Relaxed structures from a DFT study of As substituting for Si at the coincidence interface of Si-terminated CoSi2(111) with Si-terminated 3C-SiC(111)

They can include metastable forms and reference structures, such as a clean host or a free molecule. Learned potentials proposed many of the starting structures, and made any amorphous part.

A periodic cell (AsC52Co36Si123), relaxed in r2SCAN with the first 53 atoms held:
212
Lattice="11.2757 0 0 -5.6379 9.765 0 0 0 22.6216" pbc="T T T"
Co 0.56 2.131 0.224
Co 3.724 2.077 0.18
Co 7.621 2.184 0.18
Co 5.58 5.506 0.18
Co -4.067 8.218 0.224
Co 3.518 9.182 0.224
Co -1.726 5.23 0.847
Co 1.977 5.653 0.847
Co -0.24 8.648 0.847
Si 2.005 0.775 1.145
Si 9.608 1.346 1.145
Si 5.312 7.645 1.145
Si 5.624 1.184 1.162
Si 0.259 4.25 1.183
Si 3.857 4.306 1.162
Si 7.444 4.276 1.162
Si -2.081 7.419 1.183
Si 1.834 7.861 1.183
Si 0.004 0 19.827
Si 6.062 1.487 19.945
Si 0.769 2.977 19.949
Si 3.901 3.776 19.945
Si 6.963 4.503 19.945
Si -3.438 7.615 19.949
Si 2.681 8.939 19.949
Si 2.999 0.852 20.002
Si 9.044 2.169 20.002
Si -1.332 5.279 19.962
Si 1.738 5.97 19.962
Si 4.882 6.745 20.002
Si -0.395 8.283 19.962
C -0.994 3.494 20.524
C 2.13 4.197 20.493
C -3.062 5.826 20.493
C 3.115 7.154 20.524
C -2.11 8.883 20.524
C 0.944 9.508 20.493
C 9.593 0.386 20.564
C 1.181 1.268 20.564
C 4.352 2.074 20.629
C 7.309 2.729 20.629
C 5.264 4.963 20.629
C 0.004 6.51 20.604
C 6.151 8.112 20.564
Si 5.642 3.255 22.177
Si 0.004 0 22.281
Si 2.08 3.745 22.298
Si -3.429 6.095 22.298
Si 1.361 9.69 22.298
Si -1.45 3.329 22.35
Si 3.486 6.842 22.35
Si -2.024 9.36 22.35
Si 0.004 6.51 22.529
Si 0.159 2.142 2.624
Si 3.75 2.144 2.611
Si 7.553 2.174 2.61
Si 5.625 5.452 2.611
Si -3.858 8.564 2.623
Si 3.712 8.831 2.622
Si 1.876 5.368 2.993
Si -1.921 5.464 2.993
Si 0.061 8.705 2.991
Co 1.934 0.973 3.415
Co 5.672 1.127 3.435
Co 9.477 1.188 3.41
Co 3.783 4.297 3.438
Co 7.474 4.347 3.434
Co 5.518 7.611 3.408
Co -0.033 4.305 3.457
Co -1.886 7.65 3.451
Co 1.936 7.582 3.454
Si 5.646 3.256 4.246
Si 0.004 0 4.29
Si 3.793 0.029 4.315
Si 7.594 0.062 4.253
Si 1.901 3.166 4.256
Si 9.361 3.267 4.312
Si 0.004 6.514 4.309
Si 3.775 6.476 4.313
Si 7.435 6.545 4.251
Si 1.875 1.049 5.763
Si 5.643 1.076 5.76
Si 9.433 1.096 5.758
Si 0.009 4.34 5.77
Si 7.535 4.345 5.762
Si 3.766 4.359 5.763
Si -1.889 7.594 5.768
Si 1.886 7.623 5.767
Si 5.619 7.625 5.758
Co 7.528 0.004 6.546
Co 1.882 3.262 6.542
Co 5.649 3.261 6.515
Co -3.752 6.52 6.539
Co -1.841 3.271 6.587
Co 0 6.518 6.566
Co 3.744 6.549 6.59
Co -1.887 9.726 6.59
Co -5.631 9.762 6.652
Si 3.808 2.136 7.201
Si 7.536 2.187 7.239
Si 5.634 5.433 7.225
Si 1.883 5.491 7.312
Si -0.005 2.147 7.355
Si -1.87 5.432 7.356
Si -3.772 8.655 7.411
Si 0.005 8.681 7.36
Si 3.754 8.718 7.413
Si 7.456 0.023 8.825
Si 5.647 3.264 8.789
As 1.92 3.355 8.833
Si -3.728 6.456 8.816
Si 0.002 6.516 8.823
Si -1.784 3.26 8.855
Si 3.719 6.602 8.857
Si -1.926 9.698 8.855
Si 0.01 0.011 8.966
Co 3.75 2.146 9.439
Co 5.615 5.464 9.44
Co 7.56 2.194 9.457
Co -1.808 5.391 9.764
Co 1.882 5.545 9.813
Co -0.079 8.643 9.771
Co 0.196 2.201 9.883
Co -3.837 8.505 9.887
Co 3.664 8.843 9.876
Si 5.666 1.141 10.154
Si 3.83 4.329 10.19
Si 7.46 4.355 10.155
Si -1.903 7.53 10.201
Si 1.834 7.684 10.206
Si 2.04 0.932 10.319
Si 9.437 1.288 10.284
Si 0.05 4.388 10.262
Si 5.461 7.526 10.292
Si 0.77 2.95 12.342
Si -1.358 5.292 12.287
Si 1.742 5.934 12.271
Si -3.464 7.63 12.336
Si -0.372 8.299 12.272
Si 2.704 8.949 12.34
Si 3.011 0.796 12.479
Si 6.064 1.491 12.451
Si 9.082 2.202 12.465
Si 3.9 3.767 12.47
Si 6.957 4.502 12.452
Si 4.83 6.76 12.468
Si -5.633 9.758 12.633
C 0.005 6.511 12.926
C -0.929 3.512 13.013
C 2.127 4.2 13.002
C -3.058 5.825 12.992
C 3.062 7.199 13.01
C -2.125 8.811 13.014
C 0.94 9.502 12.992
C 9.554 0.466 13.11
C 1.27 1.257 13.116
C 4.332 2.02 13.071
C 7.363 2.736 13.066
C 5.229 5.005 13.071
C 6.099 8.032 13.117
Si 0.005 6.51 14.848
Si -0.889 3.517 14.909
Si 2.147 4.247 14.91
Si -3.027 5.784 14.906
Si 3.04 7.231 14.906
Si -2.141 8.776 14.908
Si 0.89 9.496 14.905
Si 9.538 0.48 14.99
Si 1.29 1.265 14.994
Si 4.335 2.01 14.959
Si 7.372 2.744 14.955
Si 5.218 5.008 14.959
Si 6.095 8.014 14.993
C 4.787 0.252 15.546
C 8.667 4.014 15.545
C 0.419 4.764 15.516
C 3.47 5.495 15.546
C -1.716 7.02 15.516
C 1.307 7.743 15.515
C 7.802 0.985 15.565
C -0.457 1.766 15.556
C 2.596 2.517 15.568
C 5.642 3.254 15.568
C 6.527 6.259 15.568
C 4.341 8.482 15.555
C -3.874 9.277 15.556
Si -0.46 1.761 17.436
Si 0.42 4.765 17.422
Si -1.716 7.02 17.422
Si 1.306 7.744 17.421
Si 4.347 8.483 17.435
Si -3.877 9.285 17.435
Si 4.765 0.253 17.451
Si 7.798 0.968 17.457
Si 2.583 2.53 17.458
Si 5.642 3.254 17.45
Si 8.679 3.996 17.45
Si 3.481 5.515 17.451
Si 6.544 6.265 17.458
C 0.004 -0.001 17.975
C 0.827 3.013 18.049
C -3.436 7.545 18.049
C 2.62 8.971 18.048
C 3.026 0.796 18.082
C 6.059 1.499 18.062
C 9.078 2.218 18.082
C 3.913 3.771 18.062
C 6.954 4.494 18.062
C -1.303 5.268 18.058
C 1.732 5.999 18.057
C 4.821 6.75 18.082
C -0.418 8.261 18.057

A periodic cell (AsC52Co36Si123), relaxed in r2SCAN with the first 53 atoms held:
212
Lattice="11.2757 0 0 -5.6379 9.765 0 0 0 22.6216" pbc="T T T"
Co 0.56 2.131 0.224
Co 3.724 2.077 0.18
Co 7.621 2.184 0.18
Co 5.58 5.506 0.18
Co -4.067 8.218 0.224
Co 3.518 9.182 0.224
Co -1.726 5.23 0.847
Co 1.977 5.653 0.847
Co -0.24 8.648 0.847
Si 2.005 0.775 1.145
Si 9.608 1.346 1.145
Si 5.312 7.645 1.145
Si 5.624 1.184 1.162
Si 0.259 4.25 1.183
Si 3.857 4.306 1.162
Si 7.444 4.276 1.162
Si -2.081 7.419 1.183
Si 1.834 7.861 1.183
Si 0.004 0 19.827
Si 6.062 1.487 19.945
Si 0.769 2.977 19.949
Si 3.901 3.776 19.945
Si 6.963 4.503 19.945
Si -3.438 7.615 19.949
Si 2.681 8.939 19.949
Si 2.999 0.852 20.002
Si 9.044 2.169 20.002
Si -1.332 5.279 19.962
Si 1.738 5.97 19.962
Si 4.882 6.745 20.002
Si -0.395 8.283 19.962
C -0.994 3.494 20.524
C 2.13 4.197 20.493
C -3.062 5.826 20.493
C 3.115 7.154 20.524
C -2.11 8.883 20.524
C 0.944 9.508 20.493
C 9.593 0.386 20.564
C 1.181 1.268 20.564
C 4.352 2.074 20.629
C 7.309 2.729 20.629
C 5.264 4.963 20.629
C 0.004 6.51 20.604
C 6.151 8.112 20.564
Si 5.642 3.255 22.177
Si 0.004 0 22.281
Si 2.08 3.745 22.298
Si -3.429 6.095 22.298
Si 1.361 9.69 22.298
Si -1.45 3.329 22.35
Si 3.486 6.842 22.35
Si -2.024 9.36 22.35
Si 0.004 6.51 22.529
Si 0.158 2.142 2.622
Si 3.746 2.145 2.61
Si 7.55 2.175 2.612
Si 5.622 5.454 2.61
Si -3.861 8.563 2.622
Si 3.709 8.83 2.623
Si 1.869 5.371 2.992
Si -1.927 5.47 2.992
Si 0.054 8.708 2.994
Co 1.932 0.971 3.414
Co 5.666 1.129 3.441
Co 9.475 1.189 3.408
Co 3.777 4.3 3.433
Co 7.471 4.35 3.434
Co 5.515 7.612 3.41
Co -0.04 4.307 3.45
Co 1.929 7.585 3.454
Co -1.892 7.656 3.46
Si 5.64 3.263 4.245
Si 0 0.003 4.291
Si 3.787 0.034 4.324
Si 7.592 0.065 4.251
Si 1.895 3.169 4.253
Si 9.358 3.269 4.312
Si -0.001 6.513 4.31
Si 3.768 6.477 4.31
Si 7.43 6.544 4.255
Si 1.865 1.059 5.76
Si 5.634 1.087 5.767
Si 9.435 1.101 5.758
Si 0.008 4.336 5.768
Si 7.535 4.344 5.763
Si 3.756 4.364 5.76
Si -1.891 7.593 5.771
Si 1.887 7.61 5.768
Si 5.602 7.622 5.756
Co 7.528 0.006 6.538
Co 1.873 3.263 6.542
Co 5.646 3.268 6.512
Co -3.756 6.517 6.549
Co -1.838 3.266 6.583
Co -0.001 6.511 6.566
Co 3.734 6.544 6.589
Co -1.891 9.736 6.599
Co -0.003 0.006 6.654
Si 3.772 2.206 7.205
Si 7.533 2.19 7.225
Si 5.623 5.434 7.237
Si 0.041 8.662 7.312
Si 0.033 2.172 7.406
Si -1.872 5.422 7.358
Si 1.878 5.438 7.359
Si -3.824 8.634 7.356
Si 3.747 8.713 7.409
Si 7.442 0.019 8.82
Si -1.784 3.252 8.845
Si 1.918 3.316 8.822
Si 5.639 3.259 8.786
Si -0.007 6.516 8.822
Si 7.536 6.455 8.833
Si 3.713 6.59 8.852
As -1.978 9.671 8.878
Si 11.268 -0.001 8.966
Co 3.752 2.128 9.444
Co 7.568 2.198 9.44
Co 5.602 5.448 9.454
Co -1.799 5.365 9.773
Co 1.876 5.524 9.776
Co -0.102 8.64 9.793
Co 0.179 2.192 9.87
Co -3.857 8.507 9.933
Co 3.64 8.832 9.862
Si 5.714 1.166 10.183
Si 3.778 4.285 10.156
Si 7.458 4.347 10.157
Si 0.083 4.355 10.201
Si 1.815 7.667 10.198
Si 1.985 0.993 10.345
Si 9.419 1.276 10.279
Si -1.917 7.468 10.257
Si 5.442 7.519 10.293
Si 0.769 2.95 12.341
Si -1.359 5.291 12.271
Si 1.74 5.941 12.267
Si -0.376 8.304 12.278
Si 2.708 8.949 12.333
Si -3.462 7.631 12.352
Si 3.018 0.8 12.481
Si 6.07 1.496 12.47
Si 9.085 2.202 12.46
Si 3.904 3.771 12.453
Si 6.958 4.504 12.454
Si 4.83 6.759 12.469
Si -5.621 9.759 12.623
C 0.003 6.511 12.921
C -0.927 3.514 13.006
C 2.127 4.202 12.992
C -3.055 5.824 12.996
C 3.063 7.2 13.008
C -2.124 8.816 13.022
C 0.943 9.503 12.995
C 9.562 0.466 13.103
C 1.277 1.262 13.118
C 4.335 2.024 13.073
C 7.37 2.739 13.072
C 5.229 5.004 13.069
C 6.099 8.031 13.12
Si 0.004 6.51 14.845
Si -0.888 3.519 14.905
Si 2.148 4.249 14.904
Si -3.025 5.784 14.907
Si 3.04 7.232 14.905
Si -2.139 8.78 14.914
Si 0.893 9.496 14.907
Si 9.541 0.48 14.985
Si 1.293 1.268 14.995
Si 4.336 2.013 14.96
Si 7.376 2.746 14.958
Si 5.219 5.008 14.957
Si 6.096 8.015 14.995
C 4.789 0.255 15.548
C 8.671 4.016 15.546
C 0.421 4.765 15.512
C 3.471 5.496 15.544
C -1.715 7.022 15.516
C 1.307 7.743 15.514
C 7.806 0.985 15.564
C -0.455 1.767 15.553
C 2.597 2.52 15.568
C 5.644 3.255 15.568
C 6.528 6.26 15.568
C 4.341 8.483 15.554
C -3.874 9.279 15.558
Si -0.459 1.762 17.434
Si 0.421 4.765 17.421
Si 3.481 5.515 17.449
Si -1.715 7.021 17.422
Si 1.307 7.743 17.421
Si 4.348 8.483 17.434
Si -3.877 9.286 17.436
Si 4.766 0.255 17.452
Si 7.8 0.968 17.456
Si 2.584 2.532 17.458
Si 5.643 3.255 17.45
Si 8.68 3.997 17.451
Si 6.545 6.265 17.458
C 0.004 0 17.975
C 0.827 3.014 18.048
C -3.435 7.545 18.049
C 2.62 8.971 18.048
C 3.026 0.797 18.083
C 6.06 1.5 18.062
C 9.079 2.219 18.082
C 3.914 3.772 18.062
C 6.955 4.494 18.062
C -1.302 5.269 18.057
C 1.732 5.999 18.057
C 4.821 6.75 18.082
C -0.417 8.262 18.058

A periodic cell (AsC52Co36Si123), relaxed in r2SCAN with the first 53 atoms held:
212
Lattice="11.2757 0 0 -5.6379 9.765 0 0 0 22.6216" pbc="T T T"
Co 0.56 2.131 0.224
Co 3.724 2.077 0.18
Co 7.621 2.184 0.18
Co 5.58 5.506 0.18
Co -4.067 8.218 0.224
Co 3.518 9.182 0.224
Co -1.726 5.23 0.847
Co 1.977 5.653 0.847
Co -0.24 8.648 0.847
Si 2.005 0.775 1.145
Si 9.608 1.346 1.145
Si 5.312 7.645 1.145
Si 5.624 1.184 1.162
Si 0.259 4.25 1.183
Si 3.857 4.306 1.162
Si 7.444 4.276 1.162
Si -2.081 7.419 1.183
Si 1.834 7.861 1.183
Si 0.004 0 19.827
Si 6.062 1.487 19.945
Si 0.769 2.977 19.949
Si 3.901 3.776 19.945
Si 6.963 4.503 19.945
Si -3.438 7.615 19.949
Si 2.681 8.939 19.949
Si 2.999 0.852 20.002
Si 9.044 2.169 20.002
Si -1.332 5.279 19.962
Si 1.738 5.97 19.962
Si 4.882 6.745 20.002
Si -0.395 8.283 19.962
C -0.994 3.494 20.524
C 2.13 4.197 20.493
C -3.062 5.826 20.493
C 3.115 7.154 20.524
C -2.11 8.883 20.524
C 0.944 9.508 20.493
C 9.593 0.386 20.564
C 1.181 1.268 20.564
C 4.352 2.074 20.629
C 7.309 2.729 20.629
C 5.264 4.963 20.629
C 0.004 6.51 20.604
C 6.151 8.112 20.564
Si 5.642 3.255 22.177
Si 0.004 0 22.281
Si 2.08 3.745 22.298
Si -3.429 6.095 22.298
Si 1.361 9.69 22.298
Si -1.45 3.329 22.35
Si 3.486 6.842 22.35
Si -2.024 9.36 22.35
Si 0.004 6.51 22.529
Si 0.157 2.14 2.623
Si 3.748 2.141 2.609
Si 7.552 2.172 2.61
Si 5.623 5.451 2.61
Si -3.859 8.56 2.622
Si 3.71 8.827 2.624
Si 1.873 5.364 2.994
Si -1.925 5.461 2.994
Si 0.057 8.701 2.994
Co 1.933 0.968 3.408
Co 5.67 1.124 3.434
Co 9.475 1.186 3.408
Co 3.781 4.295 3.435
Co 7.47 4.344 3.436
Co 5.516 7.608 3.408
Co -0.037 4.303 3.459
Co -1.889 7.646 3.458
Co 1.932 7.578 3.457
Si 5.641 3.254 4.247
Si 3.789 0.03 4.314
Si 7.593 0.061 4.252
Si 1.9 3.16 4.253
Si 9.359 3.262 4.314
Si 0.002 6.509 4.31
Si 3.774 6.471 4.312
Si 7.43 6.541 4.252
Si -5.634 9.764 4.288
Si 1.87 1.047 5.758
Si 5.634 1.085 5.759
Si 9.438 1.094 5.759
Si 0.012 4.324 5.771
Si 3.765 4.348 5.76
Si 7.524 4.334 5.76
Si -1.896 7.594 5.77
Si 1.89 7.611 5.77
Si 5.613 7.624 5.759
Co 7.53 0 6.543
Co 1.879 3.247 6.544
Co 5.641 3.255 6.518
Co -3.76 6.518 6.543
Co 0.004 0 6.644
Co -1.838 3.256 6.59
Co 0.003 6.51 6.564
Co 3.742 6.543 6.59
Co -1.894 9.732 6.59
Si 3.772 2.156 7.238
Si 7.53 2.182 7.237
Si 5.627 5.425 7.237
Si -1.915 5.401 7.311
Si 1.924 5.403 7.311
Si 0.004 8.726 7.311
Si 0.036 2.16 7.408
Si -3.778 8.657 7.408
Si 3.756 8.713 7.408
Si 7.458 0.008 8.826
Si 1.918 3.307 8.826
Si 5.64 3.256 8.793
As 0.003 6.511 8.825
Si 7.546 6.453 8.826
Si 0.003 0 8.947
Si -1.788 3.253 8.856
Si 3.719 6.588 8.856
Si -1.922 9.69 8.856
Co 3.755 2.134 9.454
Co 7.553 2.184 9.453
Co 5.612 5.448 9.453
Co -1.792 5.379 9.789
Co 1.881 5.522 9.79
Co -0.079 8.632 9.789
Co 0.185 2.164 9.865
Co -3.851 8.525 9.867
Co 3.676 8.841 9.864
Si 5.671 1.126 10.155
Si 3.781 4.294 10.155
Si 7.47 4.346 10.155
Si 2.041 0.967 10.287
Si 9.421 1.281 10.285
Si 0.089 4.306 10.254
Si -1.947 7.538 10.253
Si 5.46 7.517 10.285
Si 1.869 7.687 10.253
Si -1.355 5.294 12.275
Si 1.737 5.942 12.275
Si -0.37 8.296 12.276
Si 0.77 2.954 12.357
Si -3.46 7.626 12.356
Si 2.702 8.952 12.356
Si 3.01 0.802 12.465
Si 6.064 1.492 12.452
Si 9.083 2.202 12.465
Si 3.903 3.771 12.452
Si 6.958 4.503 12.452
Si 4.833 6.762 12.464
Si 0.005 0.001 12.616
C 0.004 6.511 12.93
C -0.93 3.514 13.014
C 2.129 4.205 12.997
C -3.055 5.823 12.996
C 3.065 7.2 13.014
C -2.124 8.817 13.014
C 0.938 9.504 12.997
C 9.555 0.468 13.112
C 1.272 1.261 13.113
C 4.332 2.023 13.067
C 7.364 2.737 13.066
C 5.229 5.006 13.066
C 6.099 8.038 13.112
Si 0.004 6.511 14.85
Si -0.89 3.519 14.91
Si 2.149 4.25 14.908
Si -3.026 5.784 14.908
Si 3.042 7.232 14.91
Si -2.14 8.78 14.91
Si 0.889 9.498 14.908
Si 9.539 0.481 14.991
Si 1.291 1.267 14.991
Si 4.335 2.012 14.955
Si 7.372 2.745 14.955
Si 5.218 5.009 14.955
Si 6.095 8.018 14.99
C 4.787 0.255 15.546
C 8.667 4.015 15.546
C 0.421 4.765 15.516
C 3.471 5.496 15.546
C -1.716 7.022 15.516
C 1.307 7.744 15.516
C 7.803 0.986 15.566
C -0.456 1.767 15.555
C 2.596 2.519 15.566
C 5.642 3.255 15.566
C 6.527 6.261 15.566
C 4.341 8.484 15.555
C -3.874 9.28 15.555
Si -0.459 1.762 17.435
Si 5.642 3.255 17.449
Si 0.421 4.765 17.422
Si -1.716 7.022 17.422
Si 1.306 7.744 17.422
Si 4.348 8.484 17.435
Si -3.877 9.286 17.435
Si 4.765 0.255 17.451
Si 7.798 0.969 17.457
Si 2.584 2.531 17.457
Si 8.679 3.997 17.451
Si 3.482 5.515 17.451
Si 6.544 6.266 17.457
C 0.004 0 17.976
C 0.827 3.014 18.048
C -3.436 7.546 18.048
C 2.62 8.972 18.048
C 3.026 0.797 18.082
C 6.059 1.5 18.062
C 9.079 2.219 18.082
C 3.913 3.772 18.062
C 6.954 4.495 18.062
C -1.303 5.269 18.057
C 1.732 5.999 18.057
C 4.821 6.75 18.082
C -0.418 8.262 18.057

A slab (AsC52Co36Si123), relaxed in r2SCAN with the first 53 atoms held:
212
Lattice="11.2757 0 0 -5.6379 9.765 0 0 0 33.52" pbc="T T F"
Si 0.004 0 13.895
Si 6.061 1.487 14.012
Si 0.769 2.977 14.017
Si 3.901 3.776 14.012
Si 6.963 4.503 14.012
Si -1.332 5.278 14.03
Si 1.738 5.97 14.03
Si -3.438 7.615 14.017
Si -0.395 8.283 14.03
Si 2.681 8.939 14.017
Si 2.999 0.852 14.07
Si 9.044 2.168 14.07
Si 4.882 6.745 14.07
C 9.593 0.386 14.632
C 1.181 1.268 14.632
C -0.994 3.494 14.591
C 2.13 4.197 14.561
C -3.062 5.826 14.561
C 3.115 7.154 14.591
C 6.151 8.112 14.632
C -2.11 8.883 14.591
C 0.944 9.508 14.561
C 4.352 2.074 14.696
C 7.309 2.729 14.696
C 5.264 4.963 14.696
C 0.004 6.51 14.671
Si 5.642 3.255 16.244
Si 0.004 0 16.348
Si -1.45 3.329 16.417
Si 2.08 3.745 16.365
Si -3.429 6.095 16.365
Si 3.485 6.842 16.417
Si -2.024 9.36 16.417
Si 1.361 9.69 16.365
Si 0.004 6.51 16.596
Co 0.56 2.131 16.913
Co 3.724 2.077 16.869
Co 7.621 2.183 16.869
Co 5.58 5.505 16.869
Co -4.067 8.218 16.913
Co 3.518 9.182 16.913
Co -1.726 5.23 17.536
Co 1.977 5.653 17.536
Co -0.24 8.648 17.536
Si 2.005 0.775 17.835
Si 9.608 1.346 17.835
Si 5.312 7.645 17.835
Si 5.624 1.184 17.851
Si 0.259 4.25 17.872
Si 3.857 4.306 17.851
Si 7.444 4.276 17.851
Si -2.081 7.419 17.872
Si 1.834 7.861 17.872
As 4.78 0.258 4.634
Si 3.173 0.714 6.489
Si 5.974 1.407 6.497
Si 9.107 2.242 6.468
Si 0.889 3.013 6.468
Si 6.93 4.501 6.49
Si -1.305 5.267 6.465
Si 1.74 6.024 6.475
Si 4.776 6.758 6.508
Si -3.445 7.516 6.545
Si -0.461 8.398 6.484
Si 2.579 9.018 6.546
Si -5.623 9.754 6.477
Si 3.913 3.74 6.552
C 1.361 1.24 6.998
C 7.337 2.711 7.01
C -0.011 6.566 6.997
C 9.551 0.495 7.078
C -0.861 3.506 7.055
C 2.171 4.271 7.091
C 5.208 5.008 7.11
C -3.032 5.744 7.094
C 3.04 7.263 7.092
C 6.085 8.007 7.091
C 4.333 2.021 7.21
C -2.175 8.748 7.196
C 0.884 9.509 7.21
Si 9.544 0.494 8.984
Si 1.323 1.256 8.954
Si 7.363 2.732 8.969
Si -0.864 3.506 8.96
Si 2.169 4.269 8.997
Si 5.215 5.01 9.013
Si -3.025 5.749 8.999
Si -0.003 6.53 8.955
Si 3.038 7.258 8.996
Si 6.085 8.013 8.996
Si -2.17 8.756 9.048
Si 4.332 2.016 9.063
Si 0.874 9.507 9.062
C 7.814 0.997 9.625
C -0.427 1.755 9.563
C 2.589 2.519 9.625
C 5.651 3.258 9.627
C 8.676 3.985 9.591
C 0.426 4.773 9.577
C 3.478 5.515 9.622
C 6.524 6.26 9.616
C -1.725 7.002 9.618
C 1.304 7.746 9.621
C 4.345 8.503 9.594
C -3.899 9.28 9.607
C 4.765 0.25 9.662
Si 4.755 0.255 11.545
Si 7.807 0.977 11.518
Si -0.447 1.755 11.471
Si 2.576 2.529 11.518
Si 5.65 3.258 11.514
Si 8.681 3.981 11.51
Si 0.421 4.766 11.492
Si 3.486 5.521 11.525
Si 6.541 6.269 11.515
Si -1.72 7.012 11.511
Si 1.306 7.741 11.513
Si 4.35 8.494 11.486
Si -3.894 9.29 11.493
C 0 0.004 12.041
C 6.063 1.501 12.13
C 9.092 2.215 12.14
C 0.825 3.013 12.107
C 3.914 3.771 12.122
C 6.959 4.496 12.123
C -1.305 5.26 12.125
C 1.733 5.996 12.131
C 4.822 6.758 12.144
C -3.442 7.549 12.112
C -0.421 8.258 12.138
C 2.623 8.976 12.112
C 3.014 0.797 12.153
Si 0.161 2.143 19.317
Si 3.754 2.138 19.3
Si 7.551 2.18 19.3
Si 5.615 5.444 19.302
Si -3.856 8.556 19.318
Si 3.707 8.829 19.315
Si 1.87 5.36 19.683
Si -1.925 5.456 19.685
Si 0.06 8.691 19.683
Co 1.94 0.963 20.087
Co 5.68 1.127 20.116
Co 9.477 1.198 20.086
Co 3.784 4.279 20.128
Co 7.453 4.347 20.13
Co 5.504 7.603 20.086
Co -0.038 4.293 20.162
Co -1.893 7.645 20.155
Co 1.942 7.575 20.151
Si 7.594 0.06 20.927
Si 1.9 3.159 20.94
Si 7.426 6.539 20.94
Si -5.636 9.762 20.918
Si 3.808 0.037 20.985
Si 5.639 3.247 20.963
Si 9.338 3.276 20.998
Si 3.775 6.444 20.998
Si 0.003 6.504 21.008
Si 1.886 1.053 22.444
Si 9.424 1.101 22.442
Si 5.612 7.599 22.439
Si 5.653 1.092 22.454
Si -0.004 4.325 22.499
Si 3.765 4.326 22.475
Si 7.504 4.345 22.477
Si -1.886 7.599 22.486
Si 1.898 7.589 22.483
Co 3.777 0.001 23.245
Co 7.544 0.001 23.199
Co 1.887 3.226 23.222
Co 5.64 3.252 23.245
Co 7.502 6.522 23.223
Co 5.641 9.758 23.227
Co 9.376 3.256 23.265
Co 0.003 6.519 23.26
Co 3.761 6.491 23.265
Si -0.006 2.167 24.021
Si 3.767 2.159 24.026
Si 7.513 2.156 24.028
Si -1.882 5.434 24.044
Si 1.871 5.407 24.044
Si 5.641 5.419 24.04
Si -3.747 8.687 24.032
Si 0.02 8.689 24.032
Si 3.761 8.672 24.032
Si 1.918 3.226 25.54
Si 5.639 3.261 25.538
Si -3.759 6.51 25.541
Si -1.876 9.754 25.532
Si 1.893 9.758 25.497
Si 5.636 9.762 25.542
Si 9.356 3.233 25.562
Si 0.002 6.549 25.557
Si 3.753 6.506 25.561
Co 3.81 2.137 26.3
Co 7.462 2.129 26.303
Co 0.002 2.182 26.299
Co -1.872 5.418 26.325
Co 1.863 5.401 26.325
Co 5.641 5.424 26.329
Co -3.761 8.678 26.322
Co 0.016 8.741 26.309
Co 3.755 8.683 26.328
Si 1.854 1.096 26.932
Si 9.426 1.1 26.936
Si 3.733 4.349 26.942
Si 7.543 4.35 26.946
Si -0.008 4.334 26.969
Si 1.883 7.549 26.953
Si -1.876 7.568 26.951
Si 5.637 7.595 26.985
